Relaxed structures: Pnma Ni2Si(001) on I4/mmm K2HgO2(110)

4 cells of Ni2Si(001) on 2 of K2HgO2(110), with [010] along [1-1-1]; the film is strained by +3.9% and +1.0% in the plane and −1.6% along its normal. The learned potential PET-MAD placed the film on the substrate, for up to three pairs of terminations. DFT then relaxed up to 6 Å on each side of the interface, with the rest of the substrate held and the rest of the film rigid, and the same atoms of each slab alone.

The interface (14 Hg, 28 K, 64 Ni, 28 O and 32 Si atoms), relaxed in r2SCAN+rVV10:
166
Lattice="2.7266 6.994 0 -8.1797 6.994 0 0 0 44.8" pbc="T T F"
O -0.002 1.968 6.609
K -2.727 2.414 6.571
K 0.003 4.574 6.573
O -2.725 5.021 6.609
Hg -8.176 6.991 6.601
Hg -2.723 6.991 6.601
O -2.729 8.962 6.609
K -5.453 9.409 6.571
K -2.723 11.569 6.573
O -5.451 12.015 6.609
K -0.001 2.392 9.33
K -2.725 4.604 9.329
O -5.453 5.021 9.289
O 0 5.021 9.289
Hg -5.451 6.994 9.292
Hg 0.002 6.994 9.292
O -5.458 8.969 9.285
O -0.005 8.969 9.285
K -2.728 9.386 9.33
K -5.452 11.598 9.329
Hg 0 0 12.049
O 0 1.986 12.049
K -2.727 2.377 12.049
K 0 4.617 12.049
O -2.727 5.008 12.049
Hg -2.727 6.994 12.049
O -2.727 8.98 12.049
K -5.453 9.371 12.049
K -2.727 11.611 12.049
O -5.453 12.002 12.049
K 0 2.377 14.776
K -2.727 4.617 14.776
O -5.453 5.008 14.776
O 0 5.008 14.776
Hg -5.453 6.994 14.776
Hg 0 6.994 14.776
O -5.453 8.98 14.776
O 0 8.98 14.776
K -2.727 9.371 14.776
K -5.453 11.611 14.776
Hg 0 0 17.503
O 0 1.986 17.503
K -2.727 2.377 17.503
K 0 4.617 17.503
O -2.727 5.008 17.503
Hg -2.727 6.994 17.503
O -2.727 8.98 17.503
K -5.453 9.371 17.503
K -2.727 11.611 17.503
O -5.453 12.002 17.503
K -2.562 9.218 20.121
K -5.349 11.584 20.113
K 0.139 2.3 20.151
Hg -5.359 6.987 20.233
O -5.356 8.988 20.198
K -2.639 4.685 20.252
O -5.415 4.972 20.286
O 0.098 4.902 20.411
Hg 0.103 6.886 20.375
O 0.167 8.872 20.401
O -3.1 7.032 21.579
Hg -7.607 6.838 22.604
K -4.304 9.436 22.78
K -4.628 5.148 22.859
K 0.725 8.606 23.138
K 0.289 4.388 23.185
Hg -2.027 6.981 23.283
O -6.459 8.982 23.844
O -2.374 3.9 23.967
O -4.011 11.894 24.351
Si -6.609 9.019 25.433
Si -2.982 3.866 25.456
Si -5.038 12.388 25.516
Si -1.413 7.137 25.58
Ni -5.165 4.526 25.872
Ni 0.962 6.281 25.891
Ni -0.444 2.785 26.022
Ni -3.588 7.973 25.959
Ni -7.759 7.429 26.586
Ni -1.438 9.219 26.557
Ni -6.453 10.988 26.612
Ni -2.947 5.741 26.684
Si -0.418 4.818 26.904
Si -5.126 6.54 26.879
Si 0.982 8.259 26.935
Si -3.631 9.957 26.974
Ni -5.557 8.717 27.451
Ni -2.184 3.472 27.614
Ni -4.223 12.167 27.609
Ni -0.761 6.948 27.707
Ni 0.275 2.527 28.349
Ni -4.54 4.298 28.269
Ni 1.622 6.063 28.339
Ni -3.131 7.821 28.361
Si -2.622 5.596 28.91
Si -7.371 7.33 28.851
Si -1.255 9.107 28.863
Si -6.031 10.842 28.853
Ni -0.459 4.813 29.189
Ni -5.219 6.573 29.172
Ni 0.898 8.338 29.206
Ni -3.888 10.073 29.215
Ni -2.788 3.646 30.077
Ni -1.401 7.148 30.099
Ni -6.151 8.879 30.053
Ni -4.804 12.382 30.08
Si -0.647 2.887 30.435
Si -5.395 4.632 30.415
Si 0.724 6.38 30.429
Si -4.047 8.123 30.441
Ni -0.092 0.669 31.039
Ni 1.271 4.166 31.039
Ni -3.501 5.915 31.039
Ni -2.137 9.412 31.039
Ni -1.115 5.038 31.678
Ni -5.886 6.786 31.678
Ni 0.249 8.535 31.678
Ni -4.523 10.284 31.678
Si -3 3.74 32.306
Si -1.637 7.237 32.306
Si -6.409 8.986 32.306
Si -5.045 12.483 32.306
Ni -0.386 2.785 32.661
Ni -5.158 4.534 32.661
Ni 0.977 6.282 32.661
Ni -3.794 8.031 32.661
Ni -2.885 5.711 33.486
Ni -7.657 7.459 33.486
Ni -1.522 9.208 33.486
Ni -6.293 10.956 33.486
Si -0.258 4.744 33.83
Si -5.029 6.492 33.83
Si 1.105 8.241 33.83
Si -3.666 9.989 33.83
Ni -2.182 3.459 34.473
Ni -0.819 6.956 34.473
Ni -5.59 8.705 34.473
Ni -4.227 12.202 34.473
Ni 0.208 2.583 35.13
Ni -4.564 4.331 35.13
Ni 1.571 6.08 35.13
Ni -3.2 7.828 35.13
Si -2.635 5.613 35.72
Si -7.406 7.361 35.72
Si -1.272 9.11 35.72
Si -6.043 10.858 35.72
Ni -0.516 4.851 36.013
Ni -5.288 6.6 36.013
Ni 0.847 8.348 36.013
Ni -3.925 10.097 36.013
Ni -2.826 3.675 36.962
Ni -1.463 7.172 36.962
Ni -6.234 8.92 36.962
Ni -4.871 12.417 36.962
Si -0.689 2.902 37.478
Si 0.675 6.399 37.478
Si -4.097 8.147 37.478
Si -2.734 11.644 37.478
Ni -0.146 0.693 37.722
Ni 1.217 4.19 37.722
Ni -3.555 5.938 37.722
Ni -2.191 9.435 37.722
Ni -1.191 5.071 38.228
Ni -5.962 6.819 38.228
Ni 0.173 8.568 38.228
Ni -4.599 10.316 38.228

The strained slab of Pnma Ni2Si(001) alone (64 Ni and 32 Si atoms), relaxed in r2SCAN+rVV10:
96
Lattice="2.7266 6.994 0 -8.1797 6.994 0 0 0 25.92" pbc="T T F"
Si -3.114 3.735 6.646
Si -1.747 7.238 6.645
Si -6.108 8.867 6.596
Si -4.748 12.358 6.596
Ni -5.263 4.534 6.904
Ni -3.9 8.027 6.904
Ni -0.072 2.675 7.014
Ni 1.291 6.172 7.014
Ni -3.005 5.711 7.681
Ni -7.489 7.381 7.705
Ni -1.655 9.212 7.685
Ni -6.132 10.88 7.709
Si -0.117 4.698 8.011
Si -5.129 6.492 7.987
Si 1.256 8.191 8.014
Si -3.781 9.994 7.975
Ni -2.008 3.414 8.592
Ni -0.644 6.915 8.592
Ni -5.474 8.637 8.801
Ni -4.109 12.137 8.801
Ni -4.416 4.255 9.301
Ni -3.055 7.745 9.302
Ni 0.363 2.511 9.428
Ni 1.726 6.008 9.428
Si -2.541 5.555 9.897
Si -1.181 9.053 9.897
Si -7.263 7.289 9.97
Si -5.897 10.785 9.973
Ni -0.396 4.799 10.269
Ni -5.091 6.511 10.274
Ni 0.965 8.296 10.268
Ni -3.723 10.006 10.267
Ni -2.693 3.607 11.114
Ni -1.33 7.104 11.114
Ni -6.051 8.833 11.183
Ni -4.687 12.331 11.183
Si -0.565 2.851 11.504
Si -5.268 4.571 11.471
Si 0.798 6.348 11.504
Si -3.905 8.07 11.471
Ni 0.014 0.623 12.107
Ni 1.378 4.12 12.107
Ni -3.394 5.869 12.107
Ni -2.03 9.366 12.107
Ni -1.008 4.992 12.746
Ni -5.779 6.741 12.746
Ni 0.355 8.489 12.746
Ni -4.416 10.238 12.746
Si -2.893 3.695 13.374
Si -1.53 7.192 13.374
Si -6.302 8.94 13.374
Si -4.938 12.437 13.374
Ni -0.279 2.74 13.729
Ni -5.051 4.488 13.729
Ni 1.084 6.237 13.729
Ni -3.687 7.985 13.729
Ni -2.778 5.665 14.554
Ni -7.55 7.413 14.554
Ni -1.415 9.162 14.554
Ni -6.186 10.91 14.554
Si -0.151 4.698 14.898
Si -4.923 6.447 14.898
Si 1.212 8.195 14.898
Si -3.559 9.944 14.898
Ni -2.075 3.413 15.541
Ni -0.712 6.91 15.541
Ni -5.483 8.659 15.541
Ni -4.12 12.156 15.541
Ni 0.315 2.537 16.198
Ni -4.457 4.285 16.198
Ni 1.678 6.034 16.198
Ni -3.094 7.782 16.198
Si -2.528 5.567 16.788
Si -7.3 7.315 16.788
Si -1.165 9.064 16.788
Si -5.936 10.812 16.788
Ni -0.41 4.805 17.081
Ni -5.181 6.554 17.081
Ni 0.954 8.302 17.081
Ni -3.818 10.051 17.081
Ni -2.719 3.629 18.03
Ni -1.356 7.126 18.03
Ni -6.128 8.874 18.03
Ni -4.764 12.371 18.03
Si -0.582 2.856 18.546
Si -5.353 4.604 18.546
Si 0.781 6.353 18.546
Si -3.99 8.101 18.546
Ni -0.04 0.647 18.79
Ni 1.324 4.144 18.79
Ni -3.448 5.893 18.79
Ni -2.084 9.389 18.79
Ni -1.084 5.025 19.296
Ni -5.855 6.773 19.296
Ni 0.28 8.522 19.296
Ni -4.492 10.27 19.296

The interface (14 Hg, 28 K, 64 Ni, 28 O and 32 Si atoms), relaxed in r2SCAN+rVV10:
166
Lattice="2.7266 6.994 0 -8.1797 6.994 0 0 0 44.8" pbc="T T F"
K -2.727 2.414 6.618
K 0.003 4.574 6.62
Hg -8.176 6.991 6.648
Hg -2.723 6.991 6.648
K -5.453 9.409 6.618
K -2.723 11.569 6.62
O -0.002 1.968 6.656
O -2.725 5.021 6.656
O -2.729 8.962 6.656
O -5.451 12.015 6.656
O -5.453 5.021 9.336
O 0 5.021 9.336
Hg -5.451 6.994 9.338
Hg 0.002 6.994 9.338
O -5.458 8.969 9.331
O -0.005 8.969 9.331
K -0.001 2.392 9.377
K -2.725 4.604 9.375
K -2.728 9.386 9.377
K -5.452 11.598 9.375
Hg 0 0 12.096
O 0 1.986 12.096
K -2.727 2.377 12.096
K 0 4.617 12.096
O -2.727 5.008 12.096
Hg -2.727 6.994 12.096
O -2.727 8.98 12.096
K -5.453 9.371 12.096
K -2.727 11.611 12.096
O -5.453 12.002 12.096
K 0 2.377 14.823
K -2.727 4.617 14.823
O -5.453 5.008 14.823
O 0 5.008 14.823
Hg -5.453 6.994 14.823
Hg 0 6.994 14.823
O -5.453 8.98 14.823
O 0 8.98 14.823
K -2.727 9.371 14.823
K -5.453 11.611 14.823
Hg 0 0 17.549
O 0 1.986 17.549
K -2.727 2.377 17.549
K 0 4.617 17.549
O -2.727 5.008 17.549
Hg -2.727 6.994 17.549
O -2.727 8.98 17.549
K -5.453 9.371 17.549
K -2.727 11.611 17.549
O -5.453 12.002 17.549
O 0.022 5.143 20.241
Hg -5.467 6.927 20.247
Hg 0.025 7.115 20.189
O 0.025 9.083 20.199
K -2.739 4.735 20.298
O -5.52 4.957 20.318
O -5.426 8.899 20.286
K -5.483 11.549 20.256
K 0.029 2.439 20.413
K -2.708 9.326 20.373
K -2.512 2.678 22.803
K -0.013 5.218 22.934
O 0.105 2.702 23.084
K -5.83 8.536 23.07
K -2.831 11.545 23.12
O -2.914 5.196 23.301
Hg -2.589 7.166 23.307
O -2.173 9.1 23.386
O -4.722 10.221 24.561
Hg -5.518 13.545 24.55
Ni -0.364 2.463 24.782
Ni -3.067 5.328 25.283
Ni -1.688 8.979 25.324
Ni -6.39 10.786 25.461
Si 0.637 8.114 25.732
Si -3.754 9.745 25.783
Si -0.337 4.419 25.934
Si -5.051 6.246 25.869
Ni -1.007 6.611 26.383
Ni -2.284 3.243 26.483
Ni -5.807 8.384 26.54
Ni -4.344 12.134 26.513
Ni -3.416 7.662 26.881
Ni -2.087 11.07 26.891
Ni 1.34 5.874 27.022
Ni 0.032 2.35 27.219
Si -2.912 5.419 27.533
Si -1.43 8.854 27.526
Si -7.624 7.154 27.596
Si -6.258 10.646 27.653
Ni 0.672 8.086 28.014
Ni -4.118 9.88 27.984
Ni -0.791 4.658 28.098
Ni -5.436 6.356 28.067
Ni -3.101 3.464 28.812
Ni -1.703 6.96 28.806
Ni -6.338 8.667 28.887
Ni -5.042 12.184 28.857
Si -0.971 2.701 29.246
Si 0.481 6.174 29.208
Si -4.177 7.899 29.162
Si -2.864 11.388 29.172
Ni -0.309 0.478 29.793
Ni 1.017 3.945 29.799
Ni -3.723 5.701 29.813
Ni -2.364 9.204 29.783
Ni -1.365 4.843 30.507
Ni -6.127 6.572 30.477
Ni 0.009 8.329 30.467
Ni -4.751 10.082 30.457
Si -3.231 3.534 31.081
Si -1.868 7.031 31.081
Si -6.639 8.78 31.081
Si -5.276 12.277 31.081
Ni -0.617 2.579 31.436
Ni 0.746 6.076 31.436
Ni -4.025 7.824 31.436
Ni -2.662 11.321 31.436
Ni -3.113 5.512 32.274
Ni -7.884 7.261 32.274
Ni -1.749 9.009 32.274
Ni -6.521 10.758 32.274
Si -0.499 4.558 32.627
Si -5.27 6.307 32.627
Si 0.865 8.055 32.627
Si -3.907 9.804 32.627
Ni -2.384 3.259 33.254
Ni -1.02 6.756 33.254
Ni -5.792 8.505 33.254
Ni -4.428 12.002 33.254
Ni 0.002 2.384 33.86
Ni -4.769 4.132 33.86
Ni 1.365 5.881 33.86
Ni -3.406 7.629 33.86
Si -2.915 5.436 34.547
Si -7.686 7.184 34.547
Si -1.551 8.933 34.547
Si -6.323 10.681 34.547
Ni -0.72 4.646 34.858
Ni -5.492 6.395 34.858
Ni 0.643 8.143 34.858
Ni -4.128 9.892 34.858
Ni -3.021 3.465 35.676
Ni -1.658 6.962 35.676
Ni -6.429 8.71 35.676
Ni -5.066 12.207 35.676
Si -0.816 2.671 36.009
Si 0.547 6.168 36.009
Si -4.224 7.916 36.009
Si -2.861 11.413 36.009
Ni -0.297 0.461 36.831
Ni 1.067 3.958 36.831
Ni -3.705 5.707 36.831
Ni -2.342 9.204 36.831
Ni -1.377 4.857 37.251
Ni -6.149 6.605 37.251
Ni -0.014 8.354 37.251
Ni -4.786 10.102 37.251
Si -3.238 3.549 37.936
Si -1.875 7.046 37.936
Si -6.646 8.795 37.936
Si -5.283 12.292 37.936
Ni -0.696 2.601 38.145
Ni 0.667 6.098 38.145
Ni -4.104 7.846 38.145
Ni -2.741 11.343 38.145

The strained slab of Pnma Ni2Si(001) alone (64 Ni and 32 Si atoms), relaxed in r2SCAN+rVV10:
96
Lattice="2.7266 6.994 0 -8.1797 6.994 0 0 0 25.6" pbc="T T F"
Ni -3.067 5.538 6.502
Ni -7.927 7.314 6.505
Ni -1.739 9.05 6.502
Ni -6.463 10.789 6.506
Si -0.511 4.576 6.749
Si -5.268 6.32 6.743
Si 0.788 8.092 6.733
Si -3.975 9.84 6.735
Ni -2.397 3.284 7.374
Ni -1.041 6.772 7.373
Ni -5.822 8.5 7.368
Ni -4.431 12.052 7.369
Ni -0.069 2.443 7.837
Ni -4.848 4.173 7.825
Ni 1.285 5.925 7.84
Ni -3.48 7.69 7.813
Si -2.956 5.461 8.646
Si -7.678 7.195 8.636
Si -1.553 8.946 8.637
Si -6.343 10.696 8.646
Ni -0.746 4.664 8.991
Ni -5.479 6.402 8.991
Ni 0.634 8.155 8.986
Ni -4.144 9.905 8.985
Ni -3.025 3.476 9.781
Ni -1.672 6.971 9.779
Ni -6.416 8.714 9.783
Ni -5.069 12.212 9.779
Si -0.849 2.692 10.121
Si 0.512 6.188 10.122
Si -4.235 7.934 10.118
Si -2.893 11.429 10.121
Ni -0.35 0.489 10.769
Ni 1.007 3.984 10.781
Ni -3.763 5.731 10.79
Ni -2.393 9.235 10.776
Ni -1.377 4.858 11.424
Ni -6.151 6.604 11.42
Ni -0.012 8.352 11.421
Ni -4.783 10.102 11.422
Si -3.248 3.555 12.029
Si -1.885 7.052 12.029
Si -6.656 8.8 12.029
Si -5.293 12.297 12.029
Ni -0.634 2.6 12.384
Ni 0.73 6.097 12.384
Ni -4.042 7.845 12.384
Ni -2.679 11.342 12.384
Ni -3.129 5.533 13.222
Ni -7.901 7.282 13.222
Ni -1.766 9.03 13.222
Ni -6.537 10.779 13.222
Si -0.515 4.579 13.575
Si -5.287 6.328 13.575
Si 0.848 8.076 13.575
Si -3.924 9.825 13.575
Ni -2.4 3.28 14.202
Ni -1.037 6.777 14.202
Ni -5.808 8.526 14.202
Ni -4.445 12.023 14.202
Ni -0.015 2.405 14.808
Ni -4.786 4.153 14.808
Ni 1.349 5.902 14.808
Ni -3.423 7.65 14.808
Si -2.931 5.457 15.495
Si -7.703 7.205 15.495
Si -1.568 8.954 15.495
Si -6.34 10.702 15.495
Ni -0.737 4.667 15.806
Ni -5.508 6.416 15.806
Ni 0.627 8.164 15.806
Ni -4.145 9.913 15.806
Ni -3.038 3.486 16.624
Ni -1.675 6.983 16.624
Ni -6.446 8.731 16.624
Ni -5.083 12.228 16.624
Si -0.833 2.692 16.957
Si 0.531 6.189 16.957
Si -4.241 7.937 16.957
Si -2.878 11.434 16.957
Ni -0.314 0.482 17.779
Ni 1.05 3.979 17.779
Ni -3.722 5.728 17.779
Ni -2.358 9.225 17.779
Ni -1.394 4.878 18.2
Ni -6.165 6.626 18.2
Ni -0.031 8.375 18.2
Ni -4.802 10.123 18.2
Si -3.255 3.57 18.884
Si -1.891 7.067 18.884
Si -6.663 8.816 18.884
Si -5.299 12.313 18.884
Ni -0.713 2.622 19.094
Ni 0.651 6.119 19.094
Ni -4.121 7.867 19.094
Ni -2.758 11.364 19.094

The interface (14 Hg, 28 K, 64 Ni, 28 O and 32 Si atoms), relaxed in r2SCAN+rVV10:
166
Lattice="2.7266 6.994 0 -8.1797 6.994 0 0 0 44.8" pbc="T T F"
O -0.002 1.968 6.707
K -2.727 2.414 6.669
K 0.003 4.574 6.671
O -2.725 5.021 6.707
Hg -8.176 6.991 6.699
Hg -2.723 6.991 6.699
O -2.729 8.962 6.707
K -5.453 9.409 6.669
K -2.723 11.569 6.671
O -5.451 12.015 6.707
K -0.001 2.392 9.428
K -2.725 4.604 9.426
O -5.453 5.021 9.387
O 0 5.021 9.387
Hg -5.451 6.994 9.389
Hg 0.002 6.994 9.389
O -5.458 8.969 9.382
O -0.005 8.969 9.382
K -2.728 9.386 9.428
K -5.452 11.598 9.426
Hg 0 0 12.147
O 0 1.986 12.147
K -2.727 2.377 12.147
K 0 4.617 12.147
O -2.727 5.008 12.147
Hg -2.727 6.994 12.147
O -2.727 8.98 12.147
K -5.453 9.371 12.147
K -2.727 11.611 12.147
O -5.453 12.002 12.147
K 0 2.377 14.874
K -2.727 4.617 14.874
O -5.453 5.008 14.874
O 0 5.008 14.874
Hg -5.453 6.994 14.874
Hg 0 6.994 14.874
O -5.453 8.98 14.874
O 0 8.98 14.874
K -2.727 9.371 14.874
K -5.453 11.611 14.874
Hg 0 0 17.6
O 0 1.986 17.6
K -2.727 2.377 17.6
K 0 4.617 17.6
O -2.727 5.008 17.6
Hg -2.727 6.994 17.6
O -2.727 8.98 17.6
K -5.453 9.371 17.6
K -2.727 11.611 17.6
O -5.453 12.002 17.6
K -2.71 9.377 20.246
K 0.031 2.381 20.335
K -2.746 4.641 20.293
O -0.077 5.067 20.346
O -5.474 8.961 20.281
O 0.078 9.02 20.337
Hg -5.46 6.991 20.382
Hg 0.011 7.044 20.355
K -5.474 11.624 20.354
O -5.428 5.019 20.482
O -2.673 8.83 22.699
K -0.076 4.585 23.022
Hg 2.632 6.992 22.968
K -5.321 9.247 22.972
K 0.032 9.284 23.098
O -5.67 11.977 23.073
O 0.103 1.989 23.162
K -2.891 11.509 23.281
Hg -2.679 6.991 23.408
O -2.568 4.925 23.928
Ni -6.03 12.169 25.008
Ni 0.501 1.772 25.073
Si -2.397 4.803 25.647
Si -7.268 6.624 25.858
Si -6.063 10.152 25.932
Ni -1.541 10.347 25.919
Ni -2.804 7.087 25.977
Si -0.813 8.203 26.087
Ni -0.102 3.983 26.21
Ni 1.311 7.42 26.15
Ni -5.142 5.826 26.336
Ni -3.904 9.349 26.377
Ni -2.201 2.845 26.939
Ni -0.894 6.145 27.015
Ni -6.099 8.155 26.993
Ni -4.672 11.658 27.036
Si -0.181 2.005 27.323
Si 1.238 5.466 27.256
Si -4.098 7.423 27.635
Si -2.676 10.901 27.616
Ni -3.246 5.117 27.908
Ni -1.967 8.598 28.033
Ni -8.01 6.861 28.14
Ni -6.641 10.354 28.186
Ni 0.488 7.763 28.586
Ni -0.847 4.21 28.678
Ni -5.65 5.991 28.801
Ni -4.282 9.516 28.832
Si -2.719 2.943 29.203
Si -1.348 6.422 29.238
Si -6.219 8.219 29.318
Si -4.884 11.729 29.334
Ni -0.192 1.976 29.63
Ni 1.146 5.52 29.596
Ni -3.469 7.188 29.713
Ni -2.085 10.695 29.709
Ni -2.575 4.885 30.477
Ni -7.379 6.661 30.543
Ni -1.195 8.384 30.48
Ni -6.021 10.152 30.559
Si 0.032 3.923 30.85
Si -4.74 5.672 30.85
Si 1.395 7.42 30.85
Si -3.377 9.169 30.85
Ni -1.853 2.624 31.477
Ni -0.49 6.121 31.477
Ni -5.261 7.87 31.477
Ni -3.898 11.367 31.477
Ni 0.531 1.753 32.119
Ni 1.895 5.25 32.119
Ni -2.877 6.999 32.119
Ni -1.514 10.496 32.119
Si -2.357 4.8 32.747
Si -7.129 6.548 32.747
Si -0.994 8.297 32.747
Si -5.765 10.045 32.747
Ni -0.198 4.005 33.099
Ni -4.97 5.753 33.099
Ni 1.165 7.502 33.099
Ni -3.606 9.25 33.099
Ni -2.479 2.829 33.92
Ni -1.116 6.326 33.92
Ni -5.887 8.075 33.92
Ni -4.524 11.572 33.92
Si -0.336 2.051 34.316
Si 1.027 5.549 34.316
Si -3.744 7.297 34.316
Si -2.381 10.794 34.316
Ni -3.206 5.091 34.908
Ni -7.977 6.839 34.908
Ni -1.842 8.588 34.908
Ni -6.614 10.336 34.908
Ni -0.815 4.208 35.509
Ni -5.587 5.956 35.509
Ni 0.548 7.705 35.509
Ni -4.223 9.453 35.509
Si -2.758 2.937 36.138
Si -1.395 6.434 36.138
Si -6.166 8.182 36.138
Si -4.803 11.679 36.138
Ni -0.052 1.94 36.585
Ni 1.311 5.437 36.585
Ni -3.46 7.185 36.585
Ni -2.097 10.682 36.585
Ni -2.612 4.889 37.361
Ni -7.383 6.638 37.361
Ni -1.249 8.386 37.361
Ni -6.02 10.135 37.361
Si -0.04 3.938 37.736
Si -4.811 5.687 37.736
Si 1.323 7.435 37.736
Si -3.448 9.184 37.736
Ni -1.849 2.618 38.119
Ni -0.485 6.115 38.119
Ni -5.257 7.864 38.119
Ni -3.894 11.361 38.119

The strained slab of Pnma Ni2Si(001) alone (64 Ni and 32 Si atoms), relaxed in r2SCAN+rVV10:
96
Lattice="2.7266 6.994 0 -8.1797 6.994 0 0 0 25.92" pbc="T T F"
Ni 0.43 1.775 6.533
Ni 1.793 5.272 6.533
Ni -2.865 6.987 6.918
Ni -1.503 10.481 6.918
Si -2.329 4.778 7.081
Si -7.382 6.62 7.077
Si -0.962 8.274 7.081
Si -6.019 10.118 7.077
Ni -0.189 4.01 7.476
Ni -5.188 5.821 7.51
Ni 1.176 7.507 7.477
Ni -3.826 9.319 7.51
Ni -6.033 8.123 8.233
Ni -4.669 11.62 8.233
Ni -2.359 2.794 8.28
Ni -0.997 6.29 8.279
Si -0.272 2.04 8.638
Si 1.091 5.537 8.638
Si -3.979 7.376 8.735
Si -2.616 10.873 8.735
Ni -3.269 5.112 9.221
Ni -1.906 8.608 9.22
Ni -8.008 6.859 9.373
Ni -6.645 10.356 9.373
Ni -0.869 4.24 9.919
Ni 0.494 7.737 9.919
Ni -5.649 6.001 9.976
Ni -4.285 9.498 9.976
Si -2.768 2.952 10.497
Si -1.405 6.449 10.497
Si -6.211 8.212 10.531
Si -4.848 11.709 10.532
Ni -0.175 1.989 10.896
Ni 1.188 5.486 10.896
Ni -3.53 7.218 10.903
Ni -2.167 10.715 10.903
Ni -2.619 4.904 11.723
Ni -1.256 8.4 11.723
Ni -7.394 6.658 11.767
Ni -6.031 10.155 11.767
Si -0.004 3.935 12.082
Si -4.776 5.684 12.082
Si 1.359 7.432 12.082
Si -3.413 9.181 12.082
Ni -1.889 2.636 12.709
Ni -0.526 6.133 12.709
Ni -5.297 7.881 12.709
Ni -3.934 11.378 12.709
Ni 0.496 1.765 13.351
Ni 1.859 5.262 13.351
Ni -2.913 7.011 13.351
Ni -1.549 10.508 13.351
Si -2.393 4.812 13.979
Si -7.165 6.56 13.979
Si -1.03 8.309 13.979
Si -5.801 10.057 13.979
Ni -0.234 4.017 14.331
Ni -5.005 5.765 14.331
Ni 1.129 7.514 14.331
Ni -3.642 9.262 14.331
Ni -2.515 2.841 15.152
Ni -1.152 6.338 15.152
Ni -5.923 8.087 15.152
Ni -4.56 11.584 15.152
Si -0.372 2.063 15.548
Si 0.992 5.561 15.548
Si -3.78 7.309 15.548
Si -2.417 10.806 15.548
Ni -3.242 5.103 16.14
Ni -8.013 6.851 16.14
Ni -1.878 8.6 16.14
Ni -6.65 10.348 16.14
Ni -0.851 4.22 16.741
Ni -5.623 5.968 16.741
Ni 0.512 7.717 16.741
Ni -4.259 9.465 16.741
Si -2.794 2.949 17.37
Si -1.43 6.446 17.37
Si -6.202 8.194 17.37
Si -4.839 11.691 17.37
Ni -0.088 1.952 17.817
Ni 1.275 5.449 17.817
Ni -3.496 7.197 17.817
Ni -2.133 10.694 17.817
Ni -2.648 4.901 18.593
Ni -7.419 6.65 18.593
Ni -1.285 8.398 18.593
Ni -6.056 10.147 18.593
Si -0.076 3.95 18.968
Si -4.847 5.699 18.968
Si 1.287 7.447 18.968
Si -3.484 9.195 18.968
Ni -1.885 2.63 19.351
Ni -0.521 6.127 19.351
Ni -5.293 7.876 19.351
Ni -3.93 11.373 19.351
